Relaxed structures: PbO on SnS

In the stack, the two sheets are strained by up to about 3% to share a cell.

The stack (O18Pb18S16Sn16), relaxed in r2SCAN+rVV10:
68
Lattice="8.7534 0 0 -4.8202 15.869 0 0 0 22.9395" pbc="T T F"
Sn 2.355 1.956 7.035
Sn 6.732 1.953 7.016
Sn 2.233 5.929 7.028
Sn 6.624 5.936 6.994
Sn -2.236 9.89 7.025
Sn 2.127 9.886 7.024
Sn -2.353 13.866 7.015
Sn 2.009 13.869 7.007
S 3.822 11.932 7.324
S 4.153 0.026 7.444
S 8.533 0.026 7.416
S -0.329 3.994 7.355
S 4.042 3.996 7.388
S -0.441 7.963 7.437
S 3.93 7.958 7.425
S -0.553 11.926 7.414
S 6.2 5.98 9.528
S 1.926 2.006 9.586
S 6.279 2.01 9.561
S 1.793 5.966 9.577
S -2.685 9.946 9.567
S 1.692 9.941 9.58
S -2.779 13.91 9.553
S 1.578 13.908 9.552
Sn 0.079 3.927 9.906
Sn 4.485 3.962 9.927
Sn 4.239 11.886 9.87
Sn 0 7.901 9.981
Sn 4.39 7.905 9.958
Sn -0.119 11.874 9.959
Sn -4.588 15.833 9.958
Sn -0.219 15.841 9.98
Pb 7.328 1.059 13.496
Pb 3.877 2.795 13.516
Pb 0.446 4.593 13.53
Pb 5.732 6.339 13.494
Pb 2.268 8.104 13.5
Pb -1.18 9.87 13.495
Pb 4.129 11.622 13.542
Pb 0.675 13.399 13.502
Pb -2.782 15.159 13.498
O 0.303 0.174 14.737
O 2.952 1.039 14.708
O -0.493 2.822 14.688
O 4.811 4.575 14.682
O 1.358 6.35 14.719
O 4.003 7.221 14.735
O -2.105 8.101 14.683
O 0.54 8.99 14.748
O 3.194 9.857 14.706
O -0.25 11.636 14.685
O -3.701 13.4 14.703
O -1.054 14.276 14.74
O 1.593 15.159 14.691
O 5.608 1.93 14.764
O 2.165 3.693 14.77
O -1.295 5.465 14.753
O -2.895 10.743 14.775
O 2.398 12.514 14.763
Pb 4.688 0.163 15.941
Pb 1.224 1.926 15.94
Pb 6.532 3.699 15.935
Pb 3.095 5.463 15.941
Pb -0.381 7.233 15.941
Pb 4.929 8.971 15.939
Pb 1.462 10.748 15.94
Pb -1.969 12.517 15.94
Pb 3.321 14.286 15.937
